Relaxed structures: amorphous Ge26Te49S25

A learned potential made each cell by melting and quenching, and DFT then relaxed it at 0 K.

A cell of the glass, with its volume free (26 Ge, 25 S and 49 Te atoms), relaxed in r2SCAN+rVV10:
100
Lattice="14.7117 0 0 0 14.7117 0 0 0 14.7117" pbc="T T T"
Te 5.323 7.055 0.104
Ge 7.758 10.094 0.219
S 3.812 1.201 0.409
Te 2.797 9.409 0.477
Te 6.962 4.783 0.588
S 13.585 3.067 0.817
Te 9.601 8.507 1.085
Ge 4.544 11.249 1.071
Te 14.134 7.489 1.745
S 6.891 14.19 1.721
Te 9.986 4.374 1.929
S 6.44 10.496 1.992
Ge 4.724 14.597 2.001
Te 3.923 4.512 2.229
Ge 1.023 9.48 2.448
Ge 12.077 3 2.509
S 3.624 12.686 2.482
Te 11.034 0.581 2.652
S 14.513 11.381 2.699
Te 0.59 0.119 2.886
Te 10.955 11.735 3.198
Ge 10.142 9.318 3.508
S 7.4 2.432 3.594
Te 1.017 2.663 3.738
S 4.326 0.889 3.939
Ge 5.26 2.947 3.977
Te 2.905 6.216 4.102
Te 4.848 8.21 4.096
Te 11.86 7.428 4.196
Te 6.93 6.373 4.409
S 1.834 9.533 4.569
Te 13.298 3.561 4.722
Ge 0.614 11.438 4.805
S 8.546 9.754 4.998
Te 8.827 3.645 5.162
Te 1.699 13.734 5.318
Te 12.266 14.657 5.28
S 8.276 13.794 5.422
Ge 10.324 12.882 5.454
Ge 8.267 7.809 6.101
S 5.705 11.258 6.161
S 13.678 11.034 6.27
Te 4.68 3.669 6.403
Ge 10.582 7.051 6.386
Ge 7.075 12.821 7.062
Ge 7.144 3.351 7.219
S 10.893 4.967 7.208
S 10.619 11.89 7.431
Te 1.39 5.723 7.491
Te 11.333 1.256 7.603
Te 3.966 8.117 7.639
Te 5.396 14.674 7.7
S 11.424 8.513 7.815
Ge 4.486 10.707 7.966
Te 14.597 3.499 8.127
S 7.672 8.612 8.134
Te 2.413 12.459 8.175
Ge 14.685 11.356 8.267
S 7.467 5.231 8.442
Te 1.366 1.155 8.455
Ge 11.147 13.631 8.808
Te 7.484 1.369 8.878
S 0.142 9.248 8.976
Ge 9.592 4.974 9.08
Ge 9.67 8.461 9.179
Ge 7.961 11.832 9.275
Te 4.156 3.658 9.963
Te 13.39 12.932 10.009
Ge 1.043 5.377 10.224
S 13.655 6.416 10.179
Te 4.477 7.709 10.281
Te 5.617 11.283 10.273
Te 10.127 2.827 10.354
S 9.858 6.659 10.503
Te 9.162 13.835 10.58
Ge 2.39 1.921 10.732
Te 9.768 10.482 10.695
Ge 0.452 9.509 11.188
Te 13.138 2.94 11.547
S 3.514 0.158 11.605
Te 1.711 11.765 11.606
Te 2.172 7.541 11.912
Ge 12.982 6.667 12.302
Te 12.935 9.332 12.545
Te 5.1 3.772 12.574
Te 1.065 3.152 12.684
S 6.899 0.319 12.909
Te 8.321 4.415 12.93
Te 6.635 8.659 13.037
Ge 4.833 1.176 13.102
Te 11.806 13.972 13.06
S 4.928 12.276 13.828
Ge 12.066 3.102 13.888
Te 10.898 5.487 14.043
Te 14.393 14.533 13.979
S 8.6 12.058 14.11
Te 0.365 6.238 14.152
Te 0.806 12.074 14.225
Te 10.292 1.184 14.45
Ge 6.81 13.34 14.369

A cell of the glass, with its volume free (26 Ge, 25 S and 49 Te atoms), relaxed in r2SCAN+rVV10:
100
Lattice="14.7426 0 0 0 14.7426 0 0 0 14.7426" pbc="T T T"
Te 3.588 4.939 0.222
Ge 11.952 9.599 0.455
Te 9.4 9.289 0.575
Te 5.746 14.453 0.595
Te 3.865 11.556 0.699
Te 1.971 2.602 0.775
S 13.711 5.182 1.051
Ge 9.861 6.758 1.093
Te 6.347 2.346 1.249
Ge 12.706 3.233 1.517
Te 11.676 13.237 1.509
Ge 2.296 13.353 1.858
S 10.548 3.507 1.967
Ge 4.3 7.979 2.549
S 12.73 9.501 2.551
Te 7.57 12.756 2.672
Ge 5.424 11.275 2.782
Te 2.995 1.026 2.993
Te 5.135 5.486 2.961
S 0.829 12.03 2.964
S 13.701 2.085 3.15
S 6.084 9.156 3.193
Ge 11.632 11.304 3.304
S 2.313 8.699 3.405
Te 9.508 6.703 3.645
Te 1.364 5.294 3.731
Te 7.475 2.431 3.778
Ge 3.453 3.684 4.042
Ge 10.705 4.381 4.087
Ge 2.24 10.854 4.221
Te 9.281 11.24 4.408
S 12.69 5.36 4.489
Ge 14.187 3.732 4.628
S 4.176 11.921 4.564
Te 10.313 0.067 5.045
S 12.873 12.09 5.026
Te 1.528 0.247 5.73
S 12.565 8.457 5.771
Te 6.132 1.242 5.865
Ge 1.767 7.187 5.877
Te 10.312 2.687 6.125
S 4.11 7.238 6.102
S 3.731 3.58 6.301
Ge 7.876 7.259 6.43
Ge 13.428 10.42 6.404
S 7.084 5.054 6.487
Te 1.287 10.619 6.636
Ge 8.215 14.606 6.623
Ge 4.94 5.338 6.891
Te 14.574 2.672 6.974
S 7.66 12.454 7.06
S 9.951 6.243 7.16
Ge 11.15 8.064 7.475
S 9.716 9.796 7.599
Te 12.865 13.871 7.863
Te 13.393 4.919 8.277
Te 1.353 5.571 8.399
Te 4.514 10.831 8.403
Te 2.038 14.36 8.394
S 6.942 7.899 8.747
Te 9.202 0.986 8.761
Te 12.996 11.07 8.89
Ge 6.409 12.49 8.944
S 4.707 5.118 9.121
Te 1.575 8.153 9.352
Ge 10.526 13.454 9.384
Te 2.734 2.149 9.538
Ge 8.689 9.23 9.503
Te 12.602 8.112 9.651
Te 5.426 14.664 9.924
Ge 6.577 5.999 9.977
Te 8.734 4.556 10.238
Te 14.335 14.328 10.161
Te 7.815 11.258 10.862
S 11.859 2.248 11.006
Te 4.526 10.46 11.2
Te 10.22 8.173 11.301
Ge 7.508 0.677 11.512
Te 11.651 14.624 11.628
S 5.712 6.65 11.896
Te 1.872 10.654 11.958
Te 1.734 2.062 12.13
Te 1.321 7.758 12.074
Te 2.583 4.848 12.211
Te 5.81 2.561 12.567
Te 2.637 13.917 12.582
Ge 8.036 3.853 12.655
S 11.656 5.208 12.721
Ge 7.568 7.77 12.702
Ge 11.44 3.016 13.043
Te 7.605 13.534 13.538
S 9.404 2.384 13.668
S 13.038 8.055 14.001
Te 6.174 9.59 14.082
Te 12.706 11.807 14.112
S 12.842 1.946 14.433
Te 7.753 5.781 14.549
Te 0.756 14.092 14.563
Ge 12.038 6.18 14.718
Te 3.926 8.057 14.653

A cell of the glass, with its volume free (26 Ge, 25 S and 49 Te atoms), relaxed in r2SCAN+rVV10:
100
Lattice="14.7521 0 0 0 14.7521 0 0 0 14.7521" pbc="T T T"
Ge 6.479 1.865 0.162
S 4.281 1.618 0.308
S 6.651 4.078 0.486
Te 14.428 14.543 0.484
Te 9.82 10.258 0.574
Te 10.762 5.5 1.137
Te 14.308 10.502 1.267
Ge 12.79 12.617 1.39
S 7.728 0.773 1.627
Te 7.467 7.326 1.743
Te 4.691 7.451 1.736
Te 0.508 6.095 2.117
Te 3.944 10.065 2.132
Te 7.88 11.496 2.057
Te 2.447 13.559 2.062
Te 2.49 4.138 2.322
Te 13.918 1.69 2.468
Te 11.289 0.932 2.587
Te 12.854 8.769 2.892
Ge 7.627 2.026 3.497
Te 9.421 3.94 3.533
Te 4.883 13.442 3.46
Te 11.802 13.242 3.729
S 5.558 2.821 3.854
Te 8.001 6.211 4.231
Te 8.408 10.132 4.425
Te 0.552 11.817 4.603
Ge 4.62 0.932 4.732
Ge 14.749 6.06 4.664
S 8.17 0.343 4.85
S 2.43 1.347 4.869
Ge 2.365 3.585 4.867
Te 12.167 6.223 4.881
Ge 14.163 9.531 5.053
S 0.308 4.036 5.577
Te 1.3 7.942 5.888
Te 5.047 8.019 6.147
Te 4.696 10.738 6.09
S 14.371 0.299 6.304
S 11.65 2.53 6.416
Te 8.012 11.822 6.492
Te 4.2 4.53 6.566
Te 12.157 9.965 6.812
Ge 7.719 1.285 6.863
S 8.154 3.447 6.92
Te 2.043 11.582 6.914
Te 10.432 13.177 7.061
Te 5.222 0.698 7.227
Ge 11.846 7.36 7.2
Ge 13.219 1.635 7.635
Te 9.554 6.427 7.753
Ge 10.233 3.582 8.076
Ge 0.17 13.722 8.111
S 13.465 6.652 8.564
Te 9.108 0.128 8.735
Ge 5.529 7.749 8.72
Te 2.634 5.213 8.848
S 14.303 3.097 8.937
S 6.38 5.652 9.021
S 12.807 14.618 9.129
Ge 13.478 11.476 9.231
S 1.79 0.149 9.34
Te 7.632 9.069 9.433
Te 3.083 7.93 9.675
Te 10.663 10.761 9.814
S 0.102 9.732 9.938
Te 3.146 11.361 10.035
Te 5.466 12.765 10.157
Ge 4.821 4.732 10.292
Ge 0.593 1.708 10.373
S 5.272 2.538 10.382
Ge 13.542 7.991 10.38
S 8.867 3.121 10.638
S 11.777 4.9 10.918
Ge 6.797 10.789 11.173
Ge 13.431 0.415 11.32
S 0.142 6.631 11.553
Te 8.997 12.163 11.575
Ge 7 2.804 11.787
Te 11.462 8.778 11.803
Te 1.927 3.21 12.007
Te 14.068 12.641 11.964
Ge 1.947 12.468 12.12
Ge 10.01 4.371 12.169
Te 11.117 0.711 12.332
S 4.64 5.598 12.376
Ge 13.292 5.38 12.52
Te 8.516 6.476 12.627
S 2.696 14.498 12.655
S 7.275 0.976 13.019
Te 5.774 9.254 13.028
Ge 6.623 4.807 13.118
Te 14.452 3.344 13.628
S 2.173 11.022 13.8
Te 10.957 3.069 14.278
Te 12.52 7.094 14.305
Te 10.933 12.586 14.317
S 5.468 12.863 14.311
Ge 4.354 10.904 14.444
Ge 3.732 14.237 14.642

A cell of the glass, with its volume free (26 Ge, 25 S and 49 Te atoms), relaxed in r2SCAN+rVV10:
100
Lattice="14.9548 0 0 0 14.9548 0 0 0 14.9548" pbc="T T T"
Te 11.317 8.21 0.031
Te 0.961 12.535 0.172
Ge 10.556 13.36 0.233
Ge 12.659 10.363 0.486
Te 6.998 3.727 0.938
Ge 14.466 5.376 0.916
Te 8.243 14.329 1.009
S 1.142 3.864 1.166
Ge 3.039 5.052 1.24
Te 7.647 9.922 1.307
Ge 7.188 6.282 1.45
Te 3.098 7.589 1.736
S 11.622 11.984 1.672
Ge 9.775 8.585 2.102
S 14.03 9.548 2.124
Ge 11.744 1.29 2.332
Ge 0.597 11.181 2.354
Te 3.211 1.432 2.503
S 13.828 2.052 2.549
S 10.261 2.975 2.501
S 9.161 6.468 2.518
S 13.291 5.805 2.734
Te 4.568 3.995 3.082
Te 3.463 13.265 3.059
Te 5.433 6.972 3.309
Te 2.853 10.511 3.472
Ge 8.805 14.282 3.545
S 14.597 12.598 3.823
Ge 13.541 3.85 3.923
Te 7.653 11.927 3.955
Te 11.332 14.302 4.03
Te 11.025 9.411 4.257
S 7.647 1.02 4.467
Ge 9.186 2.668 4.457
Ge 2.159 2.02 4.811
Ge 1.474 13.463 4.757
Te 1.008 4.295 4.977
S 7.914 4.439 5.004
S 0.642 0.494 5.374
Te 8.804 10.121 5.683
S 10.598 2.22 6.074
S 11.243 5.819 6.1
Ge 12.387 3.708 6.21
S 3.847 2.269 6.334
Te 14.682 8.912 6.334
Te 5.237 13.471 6.351
Ge 9.198 5.207 6.691
Te 4.536 9.012 6.809
Te 2.177 12.051 6.946
Te 14.417 11.426 7.398
Ge 3.971 0.421 7.601
Te 4.992 6.416 7.591
S 8.194 7.019 7.618
Te 12.932 0.409 7.937
Te 2.359 5.896 8.247
S 14.222 5.624 8.55
Ge 14.144 7.821 8.632
Te 6.52 12.209 8.591
Te 1.798 14.49 8.737
Te 9.081 3.616 8.758
Ge 12.033 4.531 8.772
Te 11.654 8.679 8.991
Te 10.479 0.335 9.155
Te 5.635 1.425 9.372
Te 4.025 9.783 9.403
Te 1.416 2.327 9.573
Ge 8.093 5.856 9.613
Ge 2.338 7.854 9.969
Te 11.286 12.627 10.007
Ge 14.034 1.296 10.132
Ge 11.303 6.384 10.378
S 0.295 8.672 10.375
Ge 6.289 14.099 10.379
Te 5.89 5.372 10.88
Te 12.241 3.006 11.157
S 9.272 6.847 11.227
Te 7.624 10.538 11.165
Te 11.578 9.974 11.433
Ge 9.268 12.554 11.625
S 8.083 14.496 11.697
S 0.85 4.752 11.861
Te 14.231 14.325 11.872
Te 7.283 3.229 11.956
S 3.262 7.568 12.011
S 12.708 6.837 12.102
Te 2.926 1.532 12.183
Te 4.289 13.396 12.153
Ge 13.638 4.839 12.445
Te 5.676 11.046 13.021
Ge 2.09 6.069 13.178
Te 14.21 11.06 13.471
Te 0.563 1.131 13.573
S 10.057 11.847 13.619
Te 8.993 4.006 13.935
Te 4.878 0.321 14.053
S 3.81 4.906 14.078
Te 7.228 7.902 14.383
S 13.047 4.285 14.526
Te 12.004 0.527 14.783
Te 0.576 7.509 14.752

A cell of the glass, with its volume free (26 Ge, 25 S and 49 Te atoms), relaxed in r2SCAN+rVV10:
100
Lattice="14.658 0 0 0 14.658 0 0 0 14.658" pbc="T T T"
Ge 4.183 5.859 0.14
Te 12.459 6.333 0.594
Ge 6.52 8.476 0.725
Te 8.508 6.891 0.921
Te 9.705 11.202 0.913
Ge 8.897 2.108 0.955
Te 12.522 12.307 0.96
Te 2.025 4.973 1.211
Te 4.638 0.436 1.256
Ge 14.278 10.443 1.283
Ge 5.457 2.929 1.625
S 4.676 7.555 1.566
Te 6.795 10.875 1.682
S 10.776 1.354 1.926
S 1.604 11.137 2.103
S 7.52 2.968 2.541
S 13.077 8.946 2.463
Te 14.449 1.113 2.951
Te 13.616 5.222 3.006
S 7.866 13.994 3.216
Te 3.666 3.95 3.259
Ge 9.891 0.223 3.639
Ge 3.868 0.038 3.71
Te 8.066 7.586 3.77
Te 10.177 10.767 3.762
Ge 14.183 7.616 3.914
S 4.708 12.598 3.883
S 1.683 8.147 4.089
Ge 1.485 10.413 4.209
Te 1.419 14.256 4.516
Te 11.481 13.102 4.578
Ge 7.561 10.213 4.695
Te 10.764 7.654 4.753
Te 13.083 2.34 5.106
S 14.238 11.177 5.059
Ge 7.392 0.388 5.171
Te 5.136 1.705 5.313
S 9.257 1.657 5.256
Te 5.024 6.48 5.566
Te 3.56 11.254 5.606
Te 1.166 4.85 5.824
S 13.291 7.779 5.972
Te 8.233 4.598 6.243
Te 10.848 5.273 6.318
Te 7.725 13.04 6.776
Te 13.732 0.349 6.972
Ge 2.842 6.543 6.99
Ge 13.981 9.929 7.022
Te 8.518 8.824 7.106
Te 11.535 11.145 7.504
Ge 6.272 7.437 7.636
Ge 2.461 8.895 7.714
Te 14.449 3.99 8.114
Te 11.289 14.548 8.211
Te 10.505 2.536 8.643
Te 1.278 12.572 8.607
S 5.798 1.422 8.727
S 3.221 5.111 8.831
Te 7.332 5.315 8.787
Ge 6.809 14.098 8.942
Te 4.673 8.696 9.247
S 5.318 12.487 9.381
S 2.311 14.631 9.357
Te 8.055 10.306 9.502
Te 0.746 8.123 9.637
Ge 1.118 5.555 9.715
Ge 10.649 10.154 9.749
Te 11.41 7.69 10.126
S 8.628 14.108 10.268
Te 13.829 12.487 10.425
Ge 4.913 5.508 10.536
Ge 3.884 13.644 10.63
S 13.804 1.871 10.669
Ge 5.675 1.996 10.899
Ge 11.667 2.505 10.924
S 4.086 3.422 11.355
S 7.643 2.852 11.534
S 11.629 4.586 11.763
Te 3.003 11.465 11.798
Ge 8.668 0.915 11.983
Te 11.041 11.45 11.986
S 5.201 0.131 12.071
Te 0.777 5.199 12.28
S 10.858 0.982 12.357
Ge 0.034 2.687 12.56
Te 8.043 6.53 12.58
Te 3.772 7.152 12.564
Te 8.289 11.468 12.633
Ge 0.527 11.934 12.624
Te 10.467 7.842 12.696
Te 6.264 9.003 12.787
Te 2.01 1.178 13.227
Te 0.107 9.503 13.558
Ge 11.787 4.163 13.975
Te 4.912 11.484 14.075
Te 7.779 0.122 14.295
S 13.274 2.529 14.332
S 9.565 3.777 14.293
Te 0.274 13.946 14.334
S 5.688 4.214 14.449

A cell of the glass, with its volume free (26 Ge, 25 S and 49 Te atoms), relaxed in r2SCAN+rVV10:
100
Lattice="14.7455 0 0 0 14.7455 0 0 0 14.7455" pbc="T T T"
Ge 0.928 0.893 0.246
Te 6.061 13.863 0.154
Ge 4.278 9.279 0.519
Te 9.776 13.5 0.636
Te 13.285 11.417 0.749
Ge 11.953 0.14 0.755
Te 3.785 4.985 0.84
Te 7.848 4.719 1.044
Ge 4.501 0.891 1.206
S 0.071 2.655 1.326
Te 8.731 2.083 1.356
Te 14.278 6.282 1.526
Te 9.944 6.351 1.707
Te 11.659 9.398 1.723
S 6.065 10.021 1.665
S 2.837 8.148 1.759
Te 2.39 14.314 1.923
Ge 12.814 14.518 3.046
Te 12.098 3.808 3.13
Te 14.316 12.372 3.138
Ge 9.675 12.913 3.151
Ge 13.928 1.974 3.298
Te 5.595 2.06 3.308
Te 3.564 3.914 3.389
Te 13.569 7.872 3.661
Te 9.833 10.34 3.729
S 3.591 11.341 3.731
Ge 5.381 10.025 3.805
Te 7.256 13.636 3.872
S 4.857 7.915 4.394
S 11.006 14.302 4.361
S 8.497 6.81 4.819
Te 0.518 5.964 5.093
Te 7.117 11.264 5.368
Te 0.616 2.254 5.46
Ge 11.712 3.925 5.683
Ge 6.503 7.279 5.748
S 1.25 9.765 5.79
Ge 2.793 11.384 5.824
S 9.516 3.447 6.027
Te 1.58 13.651 6.021
Te 4.151 0.159 6.053
S 5.588 5.342 6.438
Ge 9.413 5.622 6.511
S 11.598 6.028 6.541
Te 7.117 1.026 6.69
Te 13.01 1.971 6.845
S 7.14 8.921 7.097
Te 13.197 12.201 7.296
Ge 0.558 6.772 7.522
Te 9.524 12.384 7.519
S 4.063 11.127 7.624
Ge 0.225 10.284 7.689
Te 3.096 3.282 7.949
S 13.816 8.402 8.001
S 2.611 7.325 8.281
Ge 6.553 5.066 8.423
Te 9.807 0.163 8.534
S 8.561 6.059 8.546
S 14.465 5.029 8.666
Ge 5.508 9.565 8.706
Te 4.579 14.358 8.795
Te 10.905 9.162 9.046
Te 6.953 2.538 9.054
Te 7.409 11.76 9.261
Ge 3.202 5.442 9.356
Te 0.453 0.412 9.74
Ge 1.497 11.058 9.695
Ge 13.416 13.22 9.724
Ge 2.331 13.392 9.856
Ge 4.347 2.086 10.036
S 5.306 5.948 10.067
Te 11.119 4.06 10.502
Ge 9.004 10.069 10.498
Te 11.281 14.194 10.807
Ge 0.034 5.331 10.864
S 2.869 9.722 10.886
S 7.608 8.368 11.031
Te 14.165 11.308 11.275
S 2.242 5.303 11.39
Te 11.534 7.959 11.644
Te 14.255 7.763 11.744
Te 13.448 3.233 11.763
S 2.978 13.33 12.044
S 5.917 11.37 12.191
Ge 3.676 11.243 12.34
Te 6.637 0.299 12.439
Te 9.419 4.728 12.617
Te 9.794 11.43 12.607
Te 2.031 1.973 12.906
Ge 6.732 9.349 12.853
Te 6.275 2.951 12.994
S 5.061 8.028 13.55
Te 13.835 14.232 13.789
Te 11.486 6.034 14.11
Ge 4.045 2.726 14.348
Te 8.787 9.591 14.402
S 3.002 10.932 14.441
Te 11.01 2.317 14.475
Te 1.087 7.963 14.703
